Relaxed structures: amorphous P0.7In0.3O2.2 on GaN

The learned potential PET-MAD made the insulator by melting and quenching. DFT then relaxed each cell, the stacks only partly.

A periodic stack with two interfaces, and hydrogen caps where the channel is cut (Ga120H18In11N120O88P25), relaxed in r2SCAN:
382
Lattice="9.5674 5.5237 0 -9.5674 5.5237 0 0 0 47.6937" pbc="T T T"
Ga -0.015 10.95 0.009
Ga 3.119 5.532 0.089
Ga -1.678 8.1 0.105
Ga 1.589 8.285 0.127
N -4.733 4.616 0.434
N 3.175 1.858 0.549
N -3.168 1.829 0.6
N -0.022 1.764 0.603
N -1.599 4.584 0.633
N 1.549 4.58 0.638
N 4.759 4.644 0.592
N -1.615 10.019 0.619
N -7.942 4.615 0.675
N 0.014 7.322 0.662
N 3.187 7.384 0.7
N -3.3 7.382 0.838
Ga 3.193 1.851 2.541
Ga -4.772 4.613 2.529
Ga -3.18 1.842 2.572
Ga -0.002 1.832 2.569
Ga -7.968 4.612 2.608
Ga -1.592 4.603 2.576
Ga 1.581 4.599 2.581
Ga 4.785 4.602 2.566
Ga 0.001 7.35 2.606
Ga 3.191 7.368 2.627
Ga -1.599 10.11 2.583
Ga -3.207 7.368 2.687
N 0 0 3.237
N -4.784 2.762 3.237
N -1.595 2.762 3.237
N 1.595 2.762 3.237
N 4.784 2.762 3.237
N -6.378 5.524 3.237
N -3.189 5.524 3.237
N 0 5.524 3.237
N 3.189 5.524 3.237
N 6.378 5.524 3.237
N -1.595 8.286 3.237
N 1.595 8.286 3.237
Ga 0 0 5.194
Ga -4.784 2.762 5.194
Ga -1.595 2.762 5.194
Ga 1.595 2.762 5.194
Ga 4.784 2.762 5.194
Ga -6.378 5.524 5.194
Ga -3.189 5.524 5.194
Ga 0 5.524 5.194
Ga 3.189 5.524 5.194
Ga 6.378 5.524 5.194
Ga -1.595 8.286 5.194
Ga 1.595 8.286 5.194
N -3.189 1.841 5.835
N 0 1.841 5.835
N 3.189 1.841 5.835
N -7.973 4.603 5.835
N -4.784 4.603 5.835
N -1.595 4.603 5.835
N 1.595 4.603 5.835
N 4.784 4.603 5.835
N 7.973 4.603 5.835
N -3.189 7.365 5.835
N 0 7.365 5.835
N 3.189 7.365 5.835
Ga -3.189 1.841 7.792
Ga 0 1.841 7.792
Ga 3.189 1.841 7.792
Ga -7.973 4.603 7.792
Ga -4.784 4.603 7.792
Ga -1.595 4.603 7.792
Ga 1.595 4.603 7.792
Ga 4.784 4.603 7.792
Ga 7.973 4.603 7.792
Ga -3.189 7.365 7.792
Ga 0 7.365 7.792
Ga 3.189 7.365 7.792
N 0 0 8.432
N -4.784 2.762 8.432
N -1.595 2.762 8.432
N 1.595 2.762 8.432
N 4.784 2.762 8.432
N -6.378 5.524 8.432
N -3.189 5.524 8.432
N 0 5.524 8.432
N 3.189 5.524 8.432
N 6.378 5.524 8.432
N -1.595 8.286 8.432
N 1.595 8.286 8.432
Ga 0 0 10.389
Ga -4.784 2.762 10.389
Ga -1.595 2.762 10.389
Ga 1.595 2.762 10.389
Ga 4.784 2.762 10.389
Ga -6.378 5.524 10.389
Ga -3.189 5.524 10.389
Ga 0 5.524 10.389
Ga 3.189 5.524 10.389
Ga 6.378 5.524 10.389
Ga -1.595 8.286 10.389
Ga 1.595 8.286 10.389
N -3.189 1.841 11.029
N 0 1.841 11.029
N 3.189 1.841 11.029
N -7.973 4.603 11.029
N -4.784 4.603 11.029
N -1.595 4.603 11.029
N 1.595 4.603 11.029
N 4.784 4.603 11.029
N 7.973 4.603 11.029
N -3.189 7.365 11.029
N 0 7.365 11.029
N 3.189 7.365 11.029
H -3.189 1.841 12.049
H 0 1.841 12.049
H 3.189 1.841 12.049
H -7.973 4.603 12.049
H -1.595 4.603 12.049
H 4.784 4.603 12.049
H -3.189 7.365 12.049
H 0 7.365 12.049
H 3.189 7.365 12.049
H -3.189 1.841 16.009
H 0 1.841 16.009
H 3.189 1.841 16.009
H -7.973 4.603 16.009
H -1.595 4.603 16.009
H 4.784 4.603 16.009
H -3.189 7.365 16.009
H 0 7.365 16.009
H 3.189 7.365 16.009
N -3.189 1.841 17.029
N 0 1.841 17.029
N 3.189 1.841 17.029
N -7.973 4.603 17.029
N -4.784 4.603 17.029
N -1.595 4.603 17.029
N 1.595 4.603 17.029
N 4.784 4.603 17.029
N 7.973 4.603 17.029
N -3.189 7.365 17.029
N 0 7.365 17.029
N 3.189 7.365 17.029
Ga 0 0 17.669
Ga -4.784 2.762 17.669
Ga -1.595 2.762 17.669
Ga 1.595 2.762 17.669
Ga 4.784 2.762 17.669
Ga -6.378 5.524 17.669
Ga -3.189 5.524 17.669
Ga 0 5.524 17.669
Ga 3.189 5.524 17.669
Ga 6.378 5.524 17.669
Ga -1.595 8.286 17.669
Ga 1.595 8.286 17.669
N 0 0 19.626
N -4.784 2.762 19.626
N -1.595 2.762 19.626
N 1.595 2.762 19.626
N 4.784 2.762 19.626
N -6.378 5.524 19.626
N -3.189 5.524 19.626
N 0 5.524 19.626
N 3.189 5.524 19.626
N 6.378 5.524 19.626
N -1.595 8.286 19.626
N 1.595 8.286 19.626
Ga -3.189 1.841 20.266
Ga 0 1.841 20.266
Ga 3.189 1.841 20.266
Ga -7.973 4.603 20.266
Ga -4.784 4.603 20.266
Ga -1.595 4.603 20.266
Ga 1.595 4.603 20.266
Ga 4.784 4.603 20.266
Ga 7.973 4.603 20.266
Ga -3.189 7.365 20.266
Ga 0 7.365 20.266
Ga 3.189 7.365 20.266
N -3.189 1.841 22.223
N 0 1.841 22.223
N 3.189 1.841 22.223
N -7.973 4.603 22.223
N -4.784 4.603 22.223
N -1.595 4.603 22.223
N 1.595 4.603 22.223
N 4.784 4.603 22.223
N 7.973 4.603 22.223
N -3.189 7.365 22.223
N 0 7.365 22.223
N 3.189 7.365 22.223
Ga 0 0 22.863
Ga -4.784 2.762 22.863
Ga -1.595 2.762 22.863
Ga 1.595 2.762 22.863
Ga 4.784 2.762 22.863
Ga -6.378 5.524 22.863
Ga -3.189 5.524 22.863
Ga 0 5.524 22.863
Ga 3.189 5.524 22.863
Ga 6.378 5.524 22.863
Ga -1.595 8.286 22.863
Ga 1.595 8.286 22.863
N 0 0 24.82
N -4.784 2.762 24.82
N -1.595 2.762 24.82
N 1.595 2.762 24.82
N 4.784 2.762 24.82
N -6.378 5.524 24.82
N -3.189 5.524 24.82
N 0 5.524 24.82
N 3.189 5.524 24.82
N 6.378 5.524 24.82
N -1.595 8.286 24.82
N 1.595 8.286 24.82
Ga -7.983 4.611 25.427
Ga -6.363 7.367 25.442
Ga 0.006 7.36 25.438
Ga 3.186 7.368 25.447
Ga 6.374 7.354 25.44
Ga 0.003 1.842 25.456
Ga -4.775 4.606 25.454
Ga -1.586 4.593 25.544
Ga 1.589 4.641 25.482
Ga 4.791 4.61 25.521
Ga -3.186 7.365 25.479
Ga -1.596 10.115 25.517
N -7.996 4.658 27.344
N 0.067 7.372 27.343
N 6.339 7.354 27.336
N 0.066 1.875 27.412
N -4.765 4.624 27.41
N 1.581 4.716 27.43
N -6.322 7.375 27.392
N -3.16 7.35 27.429
N 3.179 7.413 27.394
N 4.809 4.624 27.493
N -1.552 10.065 27.516
N -1.58 4.553 27.614
Ga -4.769 2.772 27.944
Ga 1.671 2.835 27.879
Ga -6.381 5.528 27.945
Ga 1.588 8.346 27.947
Ga -0.013 0.054 28.072
Ga -1.609 2.617 28.119
Ga -3.187 5.529 28.13
Ga 3.219 5.583 28.064
Ga -1.529 8.178 28.106
Ga -4.728 8.296 28.094
Ga 6.516 5.582 28.267
Ga -0.049 5.653 28.259
O -1.849 1.252 29.4
O -1.197 6.994 29.551
O 2.174 3.241 29.657
O 6.123 4.54 29.845
O -6.624 5.143 29.77
O 4.833 8.149 29.811
O 1.381 8.676 29.814
O 3.391 6.056 29.933
O -4.712 7.65 29.87
O -3.577 5.421 30.004
O -9.128 5.482 29.994
O 0.671 5.289 30.157
P 1.653 10.082 30.388
O -0.158 2.989 30.455
P 1.072 3.848 30.507
P 4.193 7.091 30.716
P -4.124 6.609 30.802
In -0.952 1.216 31.305
P 6.063 4.897 31.332
O 5.377 6.342 31.441
In -0.906 6.668 31.544
O -3.027 7.175 31.78
O 3.455 7.788 31.842
O 1.759 3.895 31.95
O -7.763 4.574 31.893
O 7.444 5.11 31.922
O -5.21 6.241 31.861
O 5.165 3.976 32.115
O -1.368 4.775 32.326
In -5.752 4.243 32.429
O -2.09 2.365 32.613
O -0.682 8.494 32.737
O 0.641 1.83 32.932
P -2.29 3.793 33.007
O -3.738 4.196 33
P 1.668 2.868 33.157
O 0.668 6.234 33.209
In -4.459 7.849 33.415
O 3.009 2.453 33.644
P -0.912 8.618 34.199
O 1.201 3.963 34.297
P 1.291 5.518 34.317
O -6.063 4.574 34.463
O -1.799 3.854 34.587
O 2.768 6.072 34.657
O -1.634 9.951 34.674
O -1.673 7.452 34.794
O 5.486 3.853 34.853
O 0.517 8.784 34.919
O -4.31 6.379 34.983
P -5.067 5.139 35.449
P 6.597 4.468 35.643
O -3.981 3.986 35.782
O 0.879 5.838 35.847
P -2.42 3.978 36.014
O 6.445 5.933 36.032
P 2.394 6.359 36.23
O 2.22 7.919 36.457
P 0.866 8.808 36.479
O -1.923 5.227 36.667
O -5.713 5.289 36.813
O -2.075 2.793 36.863
In -2.057 7.233 36.9
O -2.621 9.255 36.934
O 1.175 10.193 36.926
O 3.279 5.711 37.164
O 3.86 2.466 37.309
O -0.159 8.077 37.273
In -7.243 6.388 37.583
In 7.048 6.605 37.904
O 0.836 2 38.327
O -3.534 6.969 38.334
P -4.895 7.572 38.506
O 0.875 5.935 38.773
O 5.264 6.695 38.99
O -1.09 0.789 39.339
O -5.864 6.659 39.323
O 4.948 3.353 39.454
O 2.701 4.373 39.649
P 0.192 1.616 39.705
P 1.729 5.682 39.92
O 2.921 6.812 40.01
P 4.477 6.742 40.27
O 1.216 0.772 40.49
O -0.221 2.876 40.457
P 3.946 3.963 40.485
O 4.629 5.282 40.983
O 4.872 7.803 41.218
O 1.18 5.467 41.306
O -1.909 5.743 41.315
O -4.478 5.571 41.413
In -6.374 6.488 41.419
O 3.643 3.046 41.605
In -0.537 4.32 41.922
P -3.166 5.574 42.214
O -2.887 4.14 42.809
In -4.412 2.798 43.269
O -3.226 6.635 43.291
O -6.899 6.41 43.379
O 6.518 6.791 43.643
O 0.031 3.595 43.738
O 6.773 4.294 43.766
O 3.371 7.195 43.786
O -5.495 4.424 43.961
O 1.532 9.864 44.024
P -6.719 5.223 44.32
P 6.326 5.535 44.482
O -0.501 8.422 44.461
O 4.75 5.379 44.73
In -2.629 7.94 44.759
P 3.783 6.581 45.1
P 0.561 9.237 45.128
P -0.003 3.627 45.265
O 1.209 2.829 45.814
O -1.315 2.98 45.808
O 0.075 5.077 45.774
O -6.709 5.647 45.778
O 6.901 5.686 45.895
O 4.633 7.647 45.867
O -4.272 8.367 45.9
O 0.006 10.43 45.912
O 2.75 5.907 45.974
O 1.516 8.392 45.981
O -1.972 6.752 46.416
Ga 1.556 2.745 47.648
Ga -6.391 5.538 47.63
Ga -0.046 5.523 47.582
Ga -4.751 8.3 47.607
Ga -1.582 2.752 47.653
Ga 6.399 5.485 47.672
Ga -3.067 5.681 47.679
Ga 4.78 8.225 47.683

A periodic stack with two interfaces, and hydrogen caps where the channel is cut (Ga120H18In11N120O88P25), relaxed in r2SCAN:
382
Lattice="9.5674 5.5237 0 -9.5674 5.5237 0 0 0 47.6805" pbc="T T T"
Ga -4.799 2.784 0.03
Ga -6.4 5.521 0.029
Ga -3.143 5.535 0.014
Ga 6.363 5.507 0.021
Ga 1.659 8.228 0.021
Ga -1.554 2.774 0.094
Ga -9.52 5.549 0.089
Ga -0.001 5.536 0.209
N -3.181 1.846 0.593
N 0.087 1.905 0.613
N -4.763 4.641 0.619
N 4.795 4.551 0.605
N 7.987 4.619 0.588
N 3.233 7.26 0.614
N -6.354 7.356 0.636
N -3.134 7.378 0.578
N 0.029 7.398 0.642
N -1.614 4.603 0.749
N 1.61 10.068 0.677
N 1.57 4.654 0.784
Ga -3.183 7.373 2.546
Ga 3.196 1.845 2.576
Ga 0.022 1.86 2.585
Ga -4.779 4.616 2.588
Ga 4.774 4.591 2.563
Ga 3.19 7.338 2.57
Ga 0.001 7.381 2.595
Ga 6.375 7.364 2.586
Ga -1.596 10.12 2.567
Ga 1.6 10.115 2.61
Ga -1.603 4.606 2.652
Ga 1.599 4.608 2.662
N 0 0 3.237
N -4.784 2.762 3.237
N -1.595 2.762 3.237
N 1.595 2.762 3.237
N 4.784 2.762 3.237
N -6.378 5.524 3.237
N -3.189 5.524 3.237
N 0 5.524 3.237
N 3.189 5.524 3.237
N 6.378 5.524 3.237
N -1.595 8.286 3.237
N 1.595 8.286 3.237
Ga 0 0 5.194
Ga -4.784 2.762 5.194
Ga -1.595 2.762 5.194
Ga 1.595 2.762 5.194
Ga 4.784 2.762 5.194
Ga -6.378 5.524 5.194
Ga -3.189 5.524 5.194
Ga 0 5.524 5.194
Ga 3.189 5.524 5.194
Ga 6.378 5.524 5.194
Ga -1.595 8.286 5.194
Ga 1.595 8.286 5.194
N -3.189 1.841 5.835
N 0 1.841 5.835
N 3.189 1.841 5.835
N -7.973 4.603 5.835
N -4.784 4.603 5.835
N -1.595 4.603 5.835
N 1.595 4.603 5.835
N 4.784 4.603 5.835
N 7.973 4.603 5.835
N -3.189 7.365 5.835
N 0 7.365 5.835
N 3.189 7.365 5.835
Ga -3.189 1.841 7.792
Ga 0 1.841 7.792
Ga 3.189 1.841 7.792
Ga -7.973 4.603 7.792
Ga -4.784 4.603 7.792
Ga -1.595 4.603 7.792
Ga 1.595 4.603 7.792
Ga 4.784 4.603 7.792
Ga 7.973 4.603 7.792
Ga -3.189 7.365 7.792
Ga 0 7.365 7.792
Ga 3.189 7.365 7.792
N 0 0 8.432
N -4.784 2.762 8.432
N -1.595 2.762 8.432
N 1.595 2.762 8.432
N 4.784 2.762 8.432
N -6.378 5.524 8.432
N -3.189 5.524 8.432
N 0 5.524 8.432
N 3.189 5.524 8.432
N 6.378 5.524 8.432
N -1.595 8.286 8.432
N 1.595 8.286 8.432
Ga 0 0 10.389
Ga -4.784 2.762 10.389
Ga -1.595 2.762 10.389
Ga 1.595 2.762 10.389
Ga 4.784 2.762 10.389
Ga -6.378 5.524 10.389
Ga -3.189 5.524 10.389
Ga 0 5.524 10.389
Ga 3.189 5.524 10.389
Ga 6.378 5.524 10.389
Ga -1.595 8.286 10.389
Ga 1.595 8.286 10.389
N -3.189 1.841 11.029
N 0 1.841 11.029
N 3.189 1.841 11.029
N -7.973 4.603 11.029
N -4.784 4.603 11.029
N -1.595 4.603 11.029
N 1.595 4.603 11.029
N 4.784 4.603 11.029
N 7.973 4.603 11.029
N -3.189 7.365 11.029
N 0 7.365 11.029
N 3.189 7.365 11.029
H -3.189 1.841 12.049
H 0 1.841 12.049
H 3.189 1.841 12.049
H -7.973 4.603 12.049
H -1.595 4.603 12.049
H 4.784 4.603 12.049
H -3.189 7.365 12.049
H 0 7.365 12.049
H 3.189 7.365 12.049
H -3.189 1.841 16.009
H 0 1.841 16.009
H 3.189 1.841 16.009
H -7.973 4.603 16.009
H -1.595 4.603 16.009
H 4.784 4.603 16.009
H -3.189 7.365 16.009
H 0 7.365 16.009
H 3.189 7.365 16.009
N -3.189 1.841 17.029
N 0 1.841 17.029
N 3.189 1.841 17.029
N -7.973 4.603 17.029
N -4.784 4.603 17.029
N -1.595 4.603 17.029
N 1.595 4.603 17.029
N 4.784 4.603 17.029
N 7.973 4.603 17.029
N -3.189 7.365 17.029
N 0 7.365 17.029
N 3.189 7.365 17.029
Ga 0 0 17.669
Ga -4.784 2.762 17.669
Ga -1.595 2.762 17.669
Ga 1.595 2.762 17.669
Ga 4.784 2.762 17.669
Ga -6.378 5.524 17.669
Ga -3.189 5.524 17.669
Ga 0 5.524 17.669
Ga 3.189 5.524 17.669
Ga 6.378 5.524 17.669
Ga -1.595 8.286 17.669
Ga 1.595 8.286 17.669
N 0 0 19.626
N -4.784 2.762 19.626
N -1.595 2.762 19.626
N 1.595 2.762 19.626
N 4.784 2.762 19.626
N -6.378 5.524 19.626
N -3.189 5.524 19.626
N 0 5.524 19.626
N 3.189 5.524 19.626
N 6.378 5.524 19.626
N -1.595 8.286 19.626
N 1.595 8.286 19.626
Ga -3.189 1.841 20.266
Ga 0 1.841 20.266
Ga 3.189 1.841 20.266
Ga -7.973 4.603 20.266
Ga -4.784 4.603 20.266
Ga -1.595 4.603 20.266
Ga 1.595 4.603 20.266
Ga 4.784 4.603 20.266
Ga 7.973 4.603 20.266
Ga -3.189 7.365 20.266
Ga 0 7.365 20.266
Ga 3.189 7.365 20.266
N -3.189 1.841 22.223
N 0 1.841 22.223
N 3.189 1.841 22.223
N -7.973 4.603 22.223
N -4.784 4.603 22.223
N -1.595 4.603 22.223
N 1.595 4.603 22.223
N 4.784 4.603 22.223
N 7.973 4.603 22.223
N -3.189 7.365 22.223
N 0 7.365 22.223
N 3.189 7.365 22.223
Ga 0 0 22.863
Ga -4.784 2.762 22.863
Ga -1.595 2.762 22.863
Ga 1.595 2.762 22.863
Ga 4.784 2.762 22.863
Ga -6.378 5.524 22.863
Ga -3.189 5.524 22.863
Ga 0 5.524 22.863
Ga 3.189 5.524 22.863
Ga 6.378 5.524 22.863
Ga -1.595 8.286 22.863
Ga 1.595 8.286 22.863
N 0 0 24.82
N -4.784 2.762 24.82
N -1.595 2.762 24.82
N 1.595 2.762 24.82
N 4.784 2.762 24.82
N -6.378 5.524 24.82
N -3.189 5.524 24.82
N 0 5.524 24.82
N 3.189 5.524 24.82
N 6.378 5.524 24.82
N -1.595 8.286 24.82
N 1.595 8.286 24.82
Ga 1.588 4.601 25.45
Ga 4.784 4.599 25.409
Ga -3.19 1.846 25.477
Ga 0.002 1.827 25.476
Ga 3.191 1.854 25.471
Ga -4.784 4.601 25.451
Ga -1.598 4.605 25.466
Ga 7.966 4.609 25.462
Ga -3.198 7.365 25.489
Ga -0.001 7.36 25.492
Ga 3.199 7.376 25.471
Ga 1.582 10.128 25.468
N 4.758 4.603 27.29
N 0.008 1.783 27.429
N -3.185 1.861 27.44
N 3.184 1.867 27.434
N -4.811 4.61 27.374
N -1.617 4.605 27.409
N 1.566 4.602 27.382
N 7.919 4.612 27.396
N 3.212 7.4 27.434
N 1.554 10.12 27.427
N -3.218 7.362 27.463
N -0.006 7.355 27.5
Ga 3.177 5.523 27.931
Ga -1.578 2.751 28.026
Ga 1.589 2.76 28.048
Ga -6.393 5.531 27.962
Ga 6.306 5.525 28
Ga 1.613 8.29 28.045
Ga -4.759 2.804 28.119
Ga 4.767 2.818 28.074
Ga -3.226 5.508 28.057
Ga -0.019 5.489 28.074
Ga -1.636 8.305 28.057
Ga -0.059 10.994 28.111
O 3.322 5.423 29.737
O -1.188 2.829 29.845
O 5.851 5.507 29.778
O -6.542 5.571 29.768
O 1.316 2.922 29.889
O -4.5 3.109 29.917
O 4.664 3.279 29.86
O -0.013 5.074 29.915
O -3.365 5.366 29.873
O 1.872 8.259 29.915
O -1.722 8.498 29.875
O -0.273 10.564 29.934
P 4.599 4.763 30.332
P 0.026 3.601 30.364
P -3.818 4.201 30.808
P -1.137 9.587 30.802
P -6.37 5.606 31.277
P 1.53 8.651 31.32
O 0.024 8.681 31.602
O -5.051 4.841 31.651
O -2.845 3.755 31.794
O -7.478 4.484 31.775
O 7.576 4.606 31.844
O 4.457 4.912 31.803
O 0.008 3.601 31.922
O -6.591 6.833 32.004
O 2.109 7.557 32.279
P 0.228 3.175 33.43
O 6.351 6.688 33.52
O -0.912 2.153 33.72
O 4.877 3.033 33.7
In 5.023 5.121 33.716
O 1.574 2.83 33.815
P 2.298 7.46 33.883
O 3.435 6.553 34.123
O -0.254 4.544 34.159
O -3.266 6.524 34.166
O 0.917 6.742 34.28
O 2.261 8.838 34.442
P -2.347 1.942 34.473
P -4.471 7.367 34.582
O -2.867 3.338 34.737
O -5.671 6.499 34.87
P 0.431 5.55 35.206
In -2.615 5.174 35.545
O -8.693 5.913 35.555
In -6.751 4.964 35.719
O 7.501 6.669 35.738
O 4.924 4.948 35.857
O 1.578 5.009 35.98
O -0.758 6.01 36.007
O -3.971 7.975 36.014
O -5.431 3.619 36.539
P 5.142 3.724 36.815
P 0.956 1.019 36.935
O 0.752 2.531 37.059
O -3.603 5.164 37.313
In 6.209 6.245 37.365
O 3.876 3.364 37.561
O -7.327 6.031 37.568
O -0.346 0.417 37.75
O -3.369 2.728 37.688
P -4.397 3.875 37.668
O 6.324 4.15 37.663
In 1.947 4.012 37.85
O 2.25 5.818 38.812
O 4.751 6.124 38.889
O -5.104 4.052 38.986
P -0.571 0.471 39.301
O 7.821 5.102 39.592
P 3.473 6.153 39.673
O -0.754 1.897 39.754
O -8.81 5.349 39.831
O 1.579 3.449 40.092
O 3.276 7.348 40.555
O 3.607 4.849 40.713
O 3.641 2.344 40.842
In -5.391 3.749 40.979
O -3.468 8.077 40.961
P 2.748 3.604 41.074
O -4.592 5.792 41.2
P -8.521 5.172 41.416
In 7.256 4.218 41.456
O -7.184 4.535 41.51
P -4.594 7.238 41.541
In -0.097 2.813 41.557
O -0.577 4.864 41.664
O 6.155 5.986 41.663
O -0.093 9.748 41.853
O 0.974 1.055 41.967
O -3.774 2.964 41.973
O 2.224 3.633 42.5
P 6.461 7.23 42.46
O -1.63 1.937 42.71
P -0.943 5.705 42.879
O -2.33 6.298 42.94
O -4.82 7.519 43.058
O 0.113 6.723 43.289
O -2.098 9.177 43.415
O 3.27 8.188 43.669
O 4.677 4.635 43.9
O -1.045 4.488 43.978
O 5.84 6.929 43.953
In -0.133 8.755 43.977
O 1.296 10.256 44.051
In 3.3 3.008 44.42
In -3.045 7.65 44.452
O 1.642 1.717 44.593
P 5.17 5.766 44.736
P -8.085 5.813 45.106
P 3.33 7.978 45.111
P -1.348 4.564 45.493
O 3.869 6.406 45.451
O -4.648 7.856 45.747
O -1.338 8.138 45.728
O -2.62 5.41 45.811
O 6.133 5.387 45.848
O 1.943 8.003 45.833
O -1.552 3.119 45.939
O -5.168 3.205 45.929
O -6.808 5.492 45.919
O 0.188 0.197 45.962
O -0.097 5.22 46.073
O 2.676 3.887 46.287
Ga -4.77 8.238 47.548
Ga -1.53 8.29 47.54
Ga 1.722 2.904 47.649
Ga 3.155 5.341 47.578
